Relaxed structures from a DFT study of AlMe2Cl adsorbed on bare RuO2(110)

They can include metastable forms and reference structures, such as a clean host or a free molecule. Learned potentials proposed many of the starting structures, and made any amorphous part.

A slab (AlC2ClH6O72Ru36, net moment 9.6 μB), relaxed in r2SCAN+rVV10 with the first 36 atoms held:
118
Lattice="11.253 0 0 -4.1649 10.4539 0 0 0 30" pbc="T T F"
O 0 0 5
O 8.683 1.742 5
O 6.114 3.484 5
O 3.544 5.227 5
O 0.975 6.969 5
O -1.594 8.711 5
O 2.367 0.725 6.229
Ru 4.341 0.871 6.229
Ru 9.967 0.871 6.229
O 6.316 1.017 6.229
O -0.202 2.467 6.229
Ru 1.772 2.613 6.229
Ru 7.398 2.613 6.229
O 3.747 2.759 6.229
O 8.481 4.21 6.229
Ru -0.797 4.356 6.229
Ru 4.829 4.356 6.229
O 1.177 4.501 6.229
O 5.911 5.952 6.229
Ru 2.26 6.098 6.229
Ru 7.886 6.098 6.229
O -1.392 6.244 6.229
O 3.342 7.694 6.229
Ru -0.31 7.84 6.229
Ru 5.316 7.84 6.229
O 7.29 7.986 6.229
O 0.773 9.436 6.229
Ru -2.879 9.582 6.229
Ru 2.747 9.582 6.229
O 4.721 9.728 6.229
O 0 0 7.457
O 8.683 1.742 7.457
O 6.114 3.484 7.457
O 3.544 5.227 7.457
O 0.975 6.969 7.457
O -1.594 8.711 7.457
O 4.341 0.866 8.099
O 1.774 2.611 8.098
O -0.803 4.359 8.102
O 7.878 6.104 8.111
O 5.318 7.835 8.114
O 2.751 9.571 8.106
Ru 3.055 1.737 9.326
Ru 0.486 3.485 9.314
Ru 9.152 5.242 9.339
Ru 4.046 8.698 9.348
Ru 1.464 10.448 9.319
Ru 11.247 -0.001 9.403
O 1.971 0.144 9.382
O 6.707 1.592 9.368
Ru 8.681 1.743 9.406
O -0.599 1.891 9.366
O 4.138 3.332 9.375
Ru 6.112 3.481 9.413
O 8.085 3.634 9.376
O 1.569 5.079 9.381
Ru 3.545 5.222 9.417
O 5.52 5.37 9.385
O -1.003 6.824 9.377
Ru 0.973 6.967 9.417
Ru 6.601 6.967 9.362
O 2.952 7.109 9.392
O 7.68 8.564 9.384
Ru -1.595 8.708 9.411
O 0.381 8.855 9.375
O 5.111 10.304 9.375
O -0.8 4.355 10.541
O 4.344 0.867 10.563
O 1.771 2.61 10.563
O 7.882 6.105 10.611
O 5.327 7.839 10.626
O 2.74 9.574 10.564
O 11.224 0.012 11.323
O 8.669 1.73 11.328
O 6.113 3.466 11.335
O 3.548 5.212 11.341
O -1.589 8.7 11.327
O 0.963 6.97 11.351
Ru 4.355 0.863 12.414
Ru 1.774 2.614 12.417
Ru -0.787 4.329 12.385
Ru 2.725 9.567 12.414
Ru -2.86 9.653 12.546
O 2.396 0.747 12.557
O 6.302 0.982 12.627
O -0.193 2.471 12.615
O 3.739 2.728 12.615
O 8.509 4.186 12.551
O 1.166 4.473 12.606
O 5.923 5.946 12.602
Ru 7.892 6.048 12.561
O -1.384 6.185 12.564
O 3.328 7.698 12.577
Ru -0.331 7.803 12.645
Ru 5.285 7.821 12.553
O 4.668 9.712 12.593
Ru 9.934 0.865 12.668
Ru 7.398 2.595 12.655
Ru 4.836 4.35 12.653
Ru 2.26 6.086 12.657
O 0.75 9.435 12.655
O 7.297 7.985 12.8
O -0.008 0.043 13.734
O 8.672 1.742 13.797
O 6.127 3.462 13.777
O 3.542 5.199 13.761
O 0.956 6.934 13.757
O -1.741 8.561 13.844
Al 7.926 7.962 14.643
H 7.567 4.892 14.654
C 8.065 5.855 14.795
Cl 5.372 7.862 14.91
H -2.151 5.678 15.092
H 7.504 6.209 15.676
H -3.361 9.85 16.336
C -3.153 8.779 16.401
H -2.133 8.662 16.777
H 7.407 8.356 17.133

A slab (AlC2ClH6O72Ru36, net moment 9.6 μB), relaxed in r2SCAN+rVV10 with the first 36 atoms held:
118
Lattice="11.253 0 0 -4.1649 10.4539 0 0 0 30" pbc="T T F"
O 0 0 5
O 8.683 1.742 5
O 6.114 3.484 5
O 3.544 5.227 5
O 0.975 6.969 5
O -1.594 8.711 5
O 2.367 0.725 6.229
Ru 4.341 0.871 6.229
Ru 9.967 0.871 6.229
O 6.316 1.017 6.229
O -0.202 2.467 6.229
Ru 1.772 2.613 6.229
Ru 7.398 2.613 6.229
O 3.747 2.759 6.229
O 8.481 4.21 6.229
Ru -0.797 4.356 6.229
Ru 4.829 4.356 6.229
O 1.177 4.501 6.229
O 5.911 5.952 6.229
Ru 2.26 6.098 6.229
Ru 7.886 6.098 6.229
O -1.392 6.244 6.229
O 3.342 7.694 6.229
Ru -0.31 7.84 6.229
Ru 5.316 7.84 6.229
O 7.29 7.986 6.229
O 0.773 9.436 6.229
Ru -2.879 9.582 6.229
Ru 2.747 9.582 6.229
O 4.721 9.728 6.229
O 0 0 7.457
O 8.683 1.742 7.457
O 6.114 3.484 7.457
O 3.544 5.227 7.457
O 0.975 6.969 7.457
O -1.594 8.711 7.457
O 4.341 0.866 8.099
O 1.774 2.611 8.098
O -0.803 4.359 8.102
O 7.878 6.104 8.111
O 5.318 7.835 8.114
O 2.751 9.571 8.106
Ru 3.055 1.737 9.326
Ru 0.486 3.485 9.314
Ru 9.152 5.242 9.339
Ru 4.046 8.698 9.348
Ru 1.464 10.448 9.319
Ru 11.247 -0.001 9.403
O 1.971 0.144 9.382
O 6.707 1.592 9.368
Ru 8.681 1.743 9.406
O -0.599 1.891 9.366
O 4.138 3.332 9.375
Ru 6.112 3.481 9.413
O 8.085 3.634 9.376
O 1.569 5.079 9.381
Ru 3.545 5.222 9.417
O 5.52 5.37 9.385
O -1.003 6.823 9.377
Ru 0.973 6.967 9.417
Ru 6.601 6.967 9.362
O 2.952 7.109 9.392
O 7.68 8.564 9.384
Ru -1.595 8.708 9.411
O 0.381 8.855 9.375
O 5.111 10.304 9.375
O -0.8 4.355 10.541
O 4.344 0.867 10.563
O 1.771 2.61 10.563
O 7.882 6.105 10.611
O 5.327 7.839 10.625
O 2.74 9.574 10.564
O 11.224 0.012 11.323
O 8.668 1.73 11.328
O 6.113 3.466 11.335
O 3.548 5.212 11.341
O -1.589 8.7 11.327
O 0.963 6.97 11.351
Ru 4.354 0.863 12.414
Ru 1.774 2.614 12.417
Ru -0.787 4.329 12.385
Ru 2.725 9.567 12.414
Ru -2.86 9.653 12.546
O 2.396 0.747 12.558
O 6.302 0.982 12.627
O -0.193 2.471 12.615
O 3.738 2.728 12.615
O 8.509 4.186 12.551
O 1.166 4.473 12.606
O 5.923 5.946 12.602
Ru 7.892 6.048 12.561
O -1.384 6.185 12.565
O 3.328 7.698 12.576
Ru -0.331 7.803 12.645
Ru 5.284 7.821 12.552
O 4.668 9.712 12.593
Ru 9.933 0.865 12.668
Ru 7.398 2.594 12.654
Ru 4.835 4.35 12.654
Ru 2.26 6.086 12.657
O 0.75 9.435 12.655
O 7.296 7.985 12.8
O -0.008 0.043 13.734
O 8.672 1.742 13.797
O 6.127 3.462 13.777
O 3.542 5.199 13.761
O 0.956 6.934 13.756
O -1.742 8.561 13.844
Al 7.925 7.961 14.643
H 7.571 4.891 14.652
C 8.064 5.856 14.795
Cl 5.37 7.862 14.91
H -2.151 5.684 15.095
H 7.498 6.207 15.673
H -3.376 9.846 16.338
C -3.156 8.778 16.401
H -2.134 8.67 16.773
H 7.411 8.347 17.134

A slab (AlC2ClH6O72Ru36, net moment 9.5 μB), relaxed in r2SCAN+rVV10 with the first 36 atoms held:
118
Lattice="11.253 0 0 -4.1649 10.4539 0 0 0 30" pbc="T T F"
O 0 0 5
O 8.683 1.742 5
O 6.114 3.484 5
O 3.544 5.227 5
O 0.975 6.969 5
O -1.594 8.711 5
O 2.367 0.725 6.229
Ru 4.341 0.871 6.229
Ru 9.967 0.871 6.229
O 6.316 1.017 6.229
O -0.202 2.467 6.229
Ru 1.772 2.613 6.229
Ru 7.398 2.613 6.229
O 3.747 2.759 6.229
O 8.481 4.21 6.229
Ru -0.797 4.356 6.229
Ru 4.829 4.356 6.229
O 1.177 4.501 6.229
O 5.911 5.952 6.229
Ru 2.26 6.098 6.229
Ru 7.886 6.098 6.229
O -1.392 6.244 6.229
O 3.342 7.694 6.229
Ru -0.31 7.84 6.229
Ru 5.316 7.84 6.229
O 7.29 7.986 6.229
O 0.773 9.436 6.229
Ru -2.879 9.582 6.229
Ru 2.747 9.582 6.229
O 4.721 9.728 6.229
O 0 0 7.457
O 8.683 1.742 7.457
O 6.114 3.484 7.457
O 3.544 5.227 7.457
O 0.975 6.969 7.457
O -1.594 8.711 7.457
O 4.343 0.871 8.1
O 1.768 2.613 8.105
O -0.8 4.352 8.104
O 7.887 6.094 8.105
O 5.316 7.841 8.1
O 2.749 9.585 8.101
Ru 5.628 0.001 9.326
Ru 3.058 1.742 9.322
Ru 0.475 3.49 9.338
Ru -2.072 5.217 9.338
Ru 6.601 6.969 9.322
Ru 4.033 8.713 9.326
O 1.978 0.143 9.38
O 6.707 1.597 9.383
Ru 8.682 1.74 9.424
O -0.596 1.887 9.386
O 4.137 3.34 9.377
Ru 6.112 3.486 9.417
O 8.088 3.629 9.386
O 1.565 5.081 9.373
Ru 3.54 5.229 9.413
O 5.515 5.374 9.38
O -0.997 6.819 9.373
Ru 0.975 6.969 9.413
O 2.949 7.118 9.374
O 7.686 8.564 9.377
Ru -1.591 8.708 9.413
O 0.383 8.858 9.374
O 5.116 10.306 9.383
Ru -4.162 10.452 9.417
O 4.344 0.872 10.569
O 1.772 2.613 10.554
O -0.795 4.358 10.601
O 7.885 6.098 10.554
O 5.316 7.842 10.569
O 2.747 9.582 10.567
O 8.677 1.732 11.342
O 6.093 3.489 11.345
O 3.528 5.237 11.334
O 0.976 6.97 11.336
O -1.58 8.7 11.334
O -4.152 10.436 11.345
Ru 4.345 0.87 12.422
Ru 1.77 2.607 12.403
Ru 7.881 6.093 12.403
Ru 5.314 7.843 12.422
Ru 2.746 9.582 12.418
Ru -0.804 4.346 12.521
O 2.387 0.738 12.609
Ru 9.984 0.864 12.615
O 6.316 1.004 12.615
O -0.187 2.457 12.552
Ru 7.386 2.625 12.614
O 3.724 2.742 12.612
O 8.466 4.221 12.551
O 1.171 4.47 12.588
O 5.916 5.974 12.61
O -1.42 6.226 12.588
O 3.351 7.717 12.63
O 7.283 7.959 12.611
O 0.79 9.453 12.629
O 4.71 9.723 12.615
Ru 4.804 4.367 12.664
Ru 2.247 6.092 12.669
Ru -0.311 7.826 12.668
Ru -2.859 9.564 12.663
O 6.075 3.501 13.734
O -4.135 10.425 13.732
O 3.523 5.241 13.79
O 0.966 6.956 13.79
O -1.574 8.696 13.789
O 8.721 1.8 13.88
Cl -0.832 4.306 14.93
Al 9.14 2.415 15.534
H 0.133 1.198 15.97
H 7.144 4.019 15.956
C 10.403 1.238 16.443
H 10.033 0.209 16.49
C 7.589 3.155 16.453
H 6.792 2.412 16.566
H 10.545 1.575 17.475
H 7.88 3.466 17.462

A slab (AlC2ClH6O72Ru36, net moment 9.1 μB), relaxed in r2SCAN+rVV10 with the first 36 atoms held:
118
Lattice="11.253 0 0 -4.1649 10.4539 0 0 0 30" pbc="T T F"
O 0 0 5
O 8.683 1.742 5
O 6.114 3.484 5
O 3.544 5.227 5
O 0.975 6.969 5
O -1.594 8.711 5
O 2.367 0.725 6.229
Ru 4.341 0.871 6.229
Ru 9.967 0.871 6.229
O 6.316 1.017 6.229
O -0.202 2.467 6.229
Ru 1.772 2.613 6.229
Ru 7.398 2.613 6.229
O 3.747 2.759 6.229
O 8.481 4.21 6.229
Ru -0.797 4.356 6.229
Ru 4.829 4.356 6.229
O 1.177 4.501 6.229
O 5.911 5.952 6.229
Ru 2.26 6.098 6.229
Ru 7.886 6.098 6.229
O -1.392 6.244 6.229
O 3.342 7.694 6.229
Ru -0.31 7.84 6.229
Ru 5.316 7.84 6.229
O 7.29 7.986 6.229
O 0.773 9.436 6.229
Ru -2.879 9.582 6.229
Ru 2.747 9.582 6.229
O 4.721 9.728 6.229
O 0 0 7.457
O 8.683 1.742 7.457
O 6.114 3.484 7.457
O 3.544 5.227 7.457
O 0.975 6.969 7.457
O -1.594 8.711 7.457
O 4.337 0.856 8.098
O 1.758 2.608 8.104
O -0.81 4.357 8.107
O 7.882 6.092 8.111
O 5.314 7.824 8.106
O 2.742 9.563 8.102
Ru 3.053 1.733 9.313
Ru 0.469 3.494 9.336
Ru 9.169 5.218 9.348
Ru 6.601 6.963 9.342
Ru 4.03 8.697 9.329
Ru 1.457 10.441 9.325
O 1.967 0.137 9.389
O 6.701 1.583 9.354
Ru 8.673 1.733 9.406
O -0.606 1.886 9.389
O 4.137 3.328 9.367
Ru 6.11 3.472 9.411
O 8.084 3.623 9.384
O 1.565 5.075 9.38
Ru 3.541 5.216 9.419
O 5.52 5.362 9.397
O -1.006 6.814 9.375
Ru 0.966 6.958 9.418
O 2.944 7.103 9.402
O 7.677 8.559 9.378
Ru -1.601 8.699 9.413
O 0.373 8.848 9.394
O 5.104 10.298 9.362
Ru 7.078 10.446 9.406
O 1.775 2.615 10.528
O 4.348 0.871 10.555
O -0.805 4.384 10.607
O 7.903 6.11 10.599
O 5.317 7.835 10.582
O 2.748 9.575 10.562
O 8.638 1.706 11.327
O 6.106 3.434 11.335
O -1.616 8.659 11.345
O 7.025 10.41 11.336
O 3.547 5.188 11.359
O 0.935 6.923 11.356
Ru 4.325 0.842 12.415
Ru 1.762 2.575 12.373
Ru 5.305 7.804 12.438
Ru 2.755 9.544 12.415
O 2.337 0.702 12.489
O -0.199 2.43 12.471
Ru -0.804 4.272 12.505
Ru 7.864 6.047 12.458
O 0.793 9.421 12.511
O 6.29 0.952 12.634
O 3.718 2.701 12.623
O 8.471 4.188 12.592
O 1.185 4.437 12.551
O 5.931 5.926 12.586
Ru 2.264 6.032 12.625
O 3.326 7.66 12.618
Ru -0.277 7.877 12.559
Ru -2.943 9.589 12.585
Ru 9.925 0.857 12.655
Ru 7.382 2.576 12.668
Ru 4.838 4.3 12.667
O 7.271 7.945 12.664
O 4.691 9.675 12.658
O -1.421 6.24 13.05
O 11.209 0.044 13.75
O 8.666 1.73 13.798
O 6.117 3.433 13.805
O 3.578 5.169 13.754
O 0.911 6.864 13.934
O -1.528 8.874 13.891
H 3.598 0.188 14.487
Al -0.546 6.232 14.72
Cl -0.596 4.028 14.949
C -1.018 9.711 14.898
H -0.237 9.197 15.459
H -1.827 10.03 15.56
H -2.221 7.534 16.165
C -1.337 6.92 16.354
H -1.651 6.079 16.976
H -0.648 7.519 16.953

A slab (AlC2ClH6O72Ru36, net moment 8.6 μB), relaxed in r2SCAN+rVV10 with the first 36 atoms held:
118
Lattice="11.253 0 0 -4.1649 10.4539 0 0 0 30" pbc="T T F"
O 0 0 5
O 8.683 1.742 5
O 6.114 3.484 5
O 3.544 5.227 5
O 0.975 6.969 5
O -1.594 8.711 5
O 2.367 0.725 6.229
Ru 4.341 0.871 6.229
Ru 9.967 0.871 6.229
O 6.316 1.017 6.229
O -0.202 2.467 6.229
Ru 1.772 2.613 6.229
Ru 7.398 2.613 6.229
O 3.747 2.759 6.229
O 8.481 4.21 6.229
Ru -0.797 4.356 6.229
Ru 4.829 4.356 6.229
O 1.177 4.501 6.229
O 5.911 5.952 6.229
Ru 2.26 6.098 6.229
Ru 7.886 6.098 6.229
O -1.392 6.244 6.229
O 3.342 7.694 6.229
Ru -0.31 7.84 6.229
Ru 5.316 7.84 6.229
O 7.29 7.986 6.229
O 0.773 9.436 6.229
Ru -2.879 9.582 6.229
Ru 2.747 9.582 6.229
O 4.721 9.728 6.229
O 0 0 7.457
O 8.683 1.742 7.457
O 6.114 3.484 7.457
O 3.544 5.227 7.457
O 0.975 6.969 7.457
O -1.594 8.711 7.457
O 4.35 0.876 8.101
O 1.778 2.617 8.099
O -0.798 4.367 8.105
O 7.883 6.11 8.108
O 5.324 7.846 8.111
O 2.759 9.589 8.104
Ru 5.635 0.002 9.327
Ru 3.064 1.749 9.327
Ru 0.491 3.488 9.316
Ru 9.159 5.241 9.34
Ru 4.038 8.714 9.338
Ru 0.005 0.009 9.413
O 1.981 0.155 9.376
O 6.713 1.601 9.386
Ru 8.686 1.751 9.415
O -0.592 1.895 9.373
O 4.145 3.346 9.388
Ru 6.122 3.492 9.416
O 8.09 3.639 9.373
O 1.574 5.084 9.375
Ru 3.551 5.236 9.403
O 5.526 5.38 9.376
O -0.999 6.83 9.394
Ru 0.98 6.974 9.41
Ru 6.613 6.973 9.351
O 2.955 7.122 9.366
O 7.688 8.572 9.398
Ru -1.588 8.72 9.426
O 0.386 8.863 9.375
O 5.119 10.313 9.396
O -0.794 4.354 10.543
O 4.347 0.872 10.56
O 1.775 2.614 10.563
O 7.867 6.096 10.611
O 5.311 7.82 10.596
O 2.75 9.585 10.577
O 0.007 0.043 11.347
O 6.141 3.516 11.343
O 3.562 5.273 11.323
O 1.036 6.995 11.332
O -1.575 8.742 11.346
O 8.689 1.771 11.351
Ru 4.37 0.875 12.413
Ru 1.777 2.624 12.419
Ru -0.764 4.37 12.389
Ru 2.765 9.605 12.432
O 3.744 2.736 12.532
Ru 4.77 4.322 12.55
Ru 7.965 6.14 12.512
O -1.335 6.253 12.48
Ru 5.347 7.885 12.454
O 2.4 0.749 12.616
O 6.327 1.038 12.629
O -0.178 2.507 12.63
Ru 7.444 2.643 12.633
O 8.545 4.237 12.568
O 1.187 4.5 12.595
Ru -0.253 7.837 12.579
O 7.304 8.017 12.567
O 0.799 9.459 12.623
Ru -2.893 9.624 12.595
O 4.732 9.728 12.591
Ru 9.978 0.898 12.691
Ru 2.276 6.122 12.704
O 3.378 7.746 12.678
O 5.924 5.982 12.985
O -0.012 0.046 13.785
O 8.71 1.758 13.796
O 3.481 5.191 13.789
O 1.015 6.944 13.806
O -1.585 8.704 13.85
O 6.168 3.584 13.912
Al 6.117 5.176 14.691
Cl 8.156 6.061 14.966
H -0.68 10.062 15.128
C -1.275 9.138 15.157
H -0.698 8.362 15.664
H -2.204 9.332 15.699
H 4.694 6.574 16.248
C 5.105 5.56 16.288
H 4.259 4.881 16.397
H 5.729 5.496 17.183

The free adsorbate (AlC2ClH6), relaxed in r2SCAN+rVV10:
10
AlC2ClH6
Al -0.521 0.138 -0.25
C 0.181 -1.625 -0.637
H -0.179 -2.016 -1.59
H -0.136 -2.335 0.135
H 1.274 -1.643 -0.647
C 0.321 1.49 0.853
H 1.235 1.139 1.336
H -0.36 1.844 1.631
H 0.58 2.368 0.254
Cl -2.395 0.638 -1.084

A slab (AlC2ClH6O72Ru36, net moment 4.6 μB), relaxed in rev-vdW-DF2 with the first 36 atoms held:
118
Lattice="11.316 0 0 -4.1882 10.5124 0 0 0 30.168" pbc="T T F"
O 0 0 5.028
O 8.732 1.752 5.028
O 6.148 3.503 5.028
O 3.564 5.256 5.028
O 0.981 7.008 5.028
O -1.603 8.76 5.028
O 2.38 0.729 6.264
Ru 4.365 0.876 6.264
Ru 10.023 0.876 6.264
O 6.351 1.023 6.264
O -0.203 2.481 6.264
Ru 1.782 2.628 6.264
Ru 7.439 2.628 6.264
O 3.768 2.775 6.264
O 8.528 4.234 6.264
Ru -0.802 4.38 6.264
Ru 4.856 4.38 6.264
O 1.184 4.526 6.264
O 5.944 5.985 6.264
Ru 2.273 6.132 6.264
Ru 7.93 6.132 6.264
O -1.4 6.279 6.264
O 3.361 7.737 6.264
Ru -0.312 7.884 6.264
Ru 5.346 7.884 6.264
O 7.331 8.031 6.264
O 0.777 9.489 6.264
Ru -2.895 9.636 6.264
Ru 2.762 9.636 6.264
O 4.747 9.783 6.264
O 0 0 7.499
O 8.732 1.752 7.499
O 6.148 3.503 7.499
O 3.564 5.256 7.499
O 0.981 7.008 7.499
O -1.603 8.76 7.499
O 4.366 0.871 8.156
O 1.782 2.626 8.155
O -0.808 4.383 8.16
O 7.922 6.136 8.169
O 5.347 7.879 8.172
O 2.769 9.629 8.165
O 1.979 0.134 9.428
O 6.75 1.609 9.423
Ru 3.072 1.746 9.374
Ru 8.731 1.751 9.447
O -0.606 1.892 9.418
O 4.165 3.36 9.426
Ru 0.488 3.504 9.364
O 8.122 3.644 9.432
O 1.58 5.116 9.429
Ru 9.201 5.269 9.387
O 5.544 5.393 9.436
O -1.003 6.867 9.426
Ru 6.638 7.006 9.405
O 2.962 7.143 9.438
O 7.729 8.617 9.425
Ru 4.07 8.748 9.396
Ru -1.605 8.754 9.443
O 0.377 8.897 9.425
O 5.149 10.369 9.428
Ru 1.473 10.506 9.369
Ru 7.126 10.509 9.446
Ru 6.144 3.5 9.455
Ru 3.562 5.252 9.453
Ru 0.978 7.006 9.459
O 4.367 0.873 10.596
O 1.781 2.619 10.599
O -0.807 4.381 10.579
O 7.925 6.138 10.642
O 2.758 9.625 10.603
O 5.356 7.882 10.653
O 11.298 0.012 11.377
O 8.723 1.733 11.376
O 6.138 3.495 11.387
O 3.559 5.252 11.385
O 0.978 7.002 11.4
O -1.608 8.738 11.373
Ru -0.799 4.351 12.448
Ru 4.379 0.871 12.472
Ru 1.785 2.625 12.483
Ru 2.736 9.618 12.482
O 2.418 0.756 12.579
O 6.34 0.985 12.635
O -0.189 2.483 12.624
O 3.752 2.744 12.625
O 8.558 4.209 12.574
O 1.162 4.49 12.63
O 5.958 5.993 12.635
Ru 7.936 6.077 12.622
O -1.411 6.217 12.603
O 3.351 7.748 12.603
Ru 5.312 7.862 12.597
Ru -2.86 9.697 12.616
O 4.697 9.748 12.616
Ru 9.994 0.858 12.688
Ru 7.444 2.61 12.68
Ru 4.855 4.386 12.692
Ru 2.271 6.122 12.694
Ru -0.35 7.855 12.684
O 0.75 9.496 12.659
O 7.335 8.021 12.821
O 0.018 0.026 13.737
O 0.951 6.976 13.75
O 8.722 1.726 13.805
O 6.145 3.485 13.77
O 3.539 5.223 13.798
O -1.761 8.599 13.919
H 7.566 4.877 14.728
Al 7.958 7.96 14.702
C 8.096 5.833 14.861
Cl 5.413 7.895 14.962
H -2.175 5.633 15.145
H 7.559 6.203 15.76
H -3.352 9.868 16.395
C -3.17 8.785 16.47
H -2.144 8.64 16.845
H 7.437 8.376 17.204

A slab (AlC2ClH6O72Ru36, net moment 7.2 μB), relaxed in vdW-DF2 with the first 36 atoms held:
118
Lattice="11.6063 0 0 -4.2956 10.7821 0 0 0 30.942" pbc="T T F"
O 0 0 5.157
O 8.956 1.797 5.157
O 6.306 3.593 5.157
O 3.655 5.391 5.157
O 1.006 7.188 5.157
O -1.644 8.985 5.157
O 2.441 0.748 6.425
Ru 4.477 0.898 6.425
Ru 10.28 0.898 6.425
O 6.514 1.049 6.425
O -0.208 2.545 6.425
Ru 1.828 2.695 6.425
Ru 7.63 2.695 6.425
O 3.865 2.846 6.425
O 8.747 4.342 6.425
Ru -0.822 4.493 6.425
Ru 4.981 4.493 6.425
O 1.214 4.642 6.425
O 6.097 6.139 6.425
Ru 2.331 6.29 6.425
Ru 8.134 6.29 6.425
O -1.436 6.44 6.425
O 3.447 7.936 6.425
Ru -0.32 8.086 6.425
Ru 5.483 8.086 6.425
O 7.519 8.237 6.425
O 0.797 9.732 6.425
Ru -2.969 9.883 6.425
Ru 2.833 9.883 6.425
O 4.869 10.034 6.425
O 0 0 7.691
O 8.956 1.797 7.691
O 6.306 3.593 7.691
O 3.655 5.391 7.691
O 1.006 7.188 7.691
O -1.644 8.985 7.691
O 4.475 0.889 8.366
O 1.825 2.689 8.365
O -0.83 4.494 8.369
O 8.124 6.292 8.383
O 5.483 8.079 8.389
O 2.837 9.87 8.375
Ru 3.149 1.788 9.619
Ru 0.498 3.592 9.607
Ru 9.437 5.406 9.634
Ru 4.178 8.968 9.65
Ru 1.51 10.773 9.613
O 2.029 0.137 9.676
O 6.918 1.645 9.659
Ru 8.951 1.794 9.689
O -0.623 1.942 9.662
O 4.269 3.44 9.663
Ru 6.301 3.588 9.695
O 8.331 3.741 9.676
O 1.619 5.24 9.664
Ru 3.654 5.383 9.695
O 5.688 5.534 9.683
O -1.035 7.041 9.669
Ru 1.003 7.182 9.695
Ru 6.804 7.187 9.665
O 3.043 7.325 9.685
O 7.923 8.832 9.669
Ru -1.648 8.977 9.695
O 0.387 9.125 9.674
O 5.276 10.629 9.666
Ru 7.303 10.776 9.684
O 4.478 0.891 10.88
O 1.826 2.686 10.879
O -0.827 4.493 10.861
O 8.124 6.304 10.938
O 2.831 9.876 10.883
O 5.512 8.092 10.963
O 8.935 1.767 11.661
O 6.29 3.574 11.672
O 3.649 5.368 11.67
O 0.993 7.167 11.677
O -1.668 8.959 11.679
O 7.283 10.776 11.656
Ru 4.482 0.881 12.801
Ru 1.823 2.687 12.805
Ru -0.825 4.454 12.768
Ru 2.801 9.856 12.798
O 2.469 0.768 12.899
O -0.202 2.548 12.949
O 8.768 4.305 12.899
Ru 8.13 6.217 12.946
O 3.416 7.933 12.894
Ru -2.956 9.961 12.933
Ru 10.238 0.878 13.023
O 6.488 0.998 12.983
Ru 7.618 2.667 13.017
O 3.844 2.801 12.969
Ru 4.978 4.482 13.023
O 1.186 4.598 12.962
O 6.103 6.132 12.982
Ru 2.322 6.268 13.015
O -1.445 6.364 12.954
Ru -0.337 8.035 13.011
Ru 5.422 8.054 12.984
O 0.769 9.726 12.979
O 4.803 9.995 12.973
O 7.513 8.226 13.316
O 0.008 0.066 14.087
O 6.306 3.566 14.144
O 3.629 5.348 14.127
O 0.984 7.148 14.126
O 8.946 1.788 14.158
O -1.76 8.843 14.272
H 7.995 5.02 15.043
Al 8.341 8.117 15.059
C 8.296 6.026 15.329
Cl 5.223 8.012 15.362
H -2.307 5.938 15.764
H 7.561 6.261 16.108
H -3.856 10.023 16.647
C -3.47 9.011 16.791
H -2.489 9.09 17.271
H 7.458 8.484 17.463

A slab (AlC2ClH6O72Ru36, net moment 3.4 μB), relaxed in rev-vdW-DF2 with the first 36 atoms held:
118
Lattice="11.316 0 0 -4.1882 10.5124 0 0 0 30.168" pbc="T T F"
O 0 0 5.028
O 8.732 1.752 5.028
O 6.148 3.503 5.028
O 3.564 5.256 5.028
O 0.981 7.008 5.028
O -1.603 8.76 5.028
O 2.38 0.729 6.264
Ru 4.365 0.876 6.264
Ru 10.023 0.876 6.264
O 6.351 1.023 6.264
O -0.203 2.481 6.264
Ru 1.782 2.628 6.264
Ru 7.439 2.628 6.264
O 3.768 2.775 6.264
O 8.528 4.234 6.264
Ru -0.802 4.38 6.264
Ru 4.856 4.38 6.264
O 1.184 4.526 6.264
O 5.944 5.985 6.264
Ru 2.273 6.132 6.264
Ru 7.93 6.132 6.264
O -1.4 6.279 6.264
O 3.361 7.737 6.264
Ru -0.312 7.884 6.264
Ru 5.346 7.884 6.264
O 7.331 8.031 6.264
O 0.777 9.489 6.264
Ru -2.895 9.636 6.264
Ru 2.762 9.636 6.264
O 4.747 9.783 6.264
O 0 0 7.499
O 8.732 1.752 7.499
O 6.148 3.503 7.499
O 3.564 5.256 7.499
O 0.981 7.008 7.499
O -1.603 8.76 7.499
O 4.375 0.881 8.157
O 1.787 2.633 8.156
O -0.801 4.39 8.161
O 7.928 6.143 8.165
O 5.352 7.892 8.17
O 2.774 9.638 8.162
Ru 5.669 0.003 9.374
O 1.989 0.148 9.422
O 6.757 1.618 9.433
Ru 3.082 1.759 9.373
O -0.6 1.898 9.429
O 4.179 3.371 9.434
Ru 0.494 3.509 9.367
Ru 6.159 3.513 9.443
O 8.134 3.653 9.418
O 1.59 5.123 9.432
Ru 3.575 5.262 9.446
Ru 9.211 5.272 9.386
O 5.554 5.405 9.416
O -1.001 6.878 9.442
Ru 0.984 7.015 9.45
Ru 6.649 7.013 9.399
O 2.966 7.15 9.426
O 7.738 8.627 9.446
Ru 4.06 8.761 9.391
O 0.384 8.908 9.421
Ru 0.008 0.007 9.455
Ru 8.734 1.761 9.46
Ru -1.597 8.77 9.455
O 5.155 10.38 9.452
O 4.372 0.878 10.595
O 1.793 2.631 10.599
O -0.8 4.384 10.581
O 7.911 6.131 10.648
O 5.342 7.865 10.633
O 2.764 9.64 10.615
O 0.012 0.038 11.4
O 8.747 1.785 11.405
O 6.184 3.548 11.374
O 3.585 5.287 11.381
O 1.037 7.043 11.39
O -1.577 8.797 11.386
Ru 4.397 0.887 12.472
Ru 1.801 2.644 12.487
Ru -0.765 4.413 12.451
O -1.339 6.299 12.519
Ru 5.392 7.937 12.516
Ru 2.788 9.68 12.499
O 2.421 0.762 12.633
O 6.358 1.059 12.642
O 3.766 2.743 12.555
Ru 4.835 4.323 12.623
O 8.593 4.281 12.61
O 1.197 4.528 12.599
Ru 8.024 6.183 12.572
Ru -0.265 7.902 12.646
O 7.354 8.059 12.609
O 4.763 9.788 12.588
Ru 10.046 0.913 12.691
O -0.164 2.538 12.65
Ru 7.461 2.689 12.691
Ru 2.308 6.167 12.681
O 3.415 7.808 12.682
O 0.81 9.528 12.656
Ru -2.886 9.672 12.659
O 5.979 6.018 13.036
O 3.539 5.201 13.742
O 0.012 0.036 13.783
O 8.746 1.78 13.76
O 1.015 7.018 13.769
O 6.197 3.608 14.04
O -1.583 8.762 13.951
Al 6.18 5.242 14.764
Cl 8.239 6.109 15.032
H -0.655 10.144 15.207
C -1.26 9.218 15.253
H -0.681 8.44 15.773
H -2.192 9.427 15.801
C 5.125 5.709 16.325
H 4.798 6.76 16.27
H 4.222 5.089 16.401
H 5.713 5.598 17.249
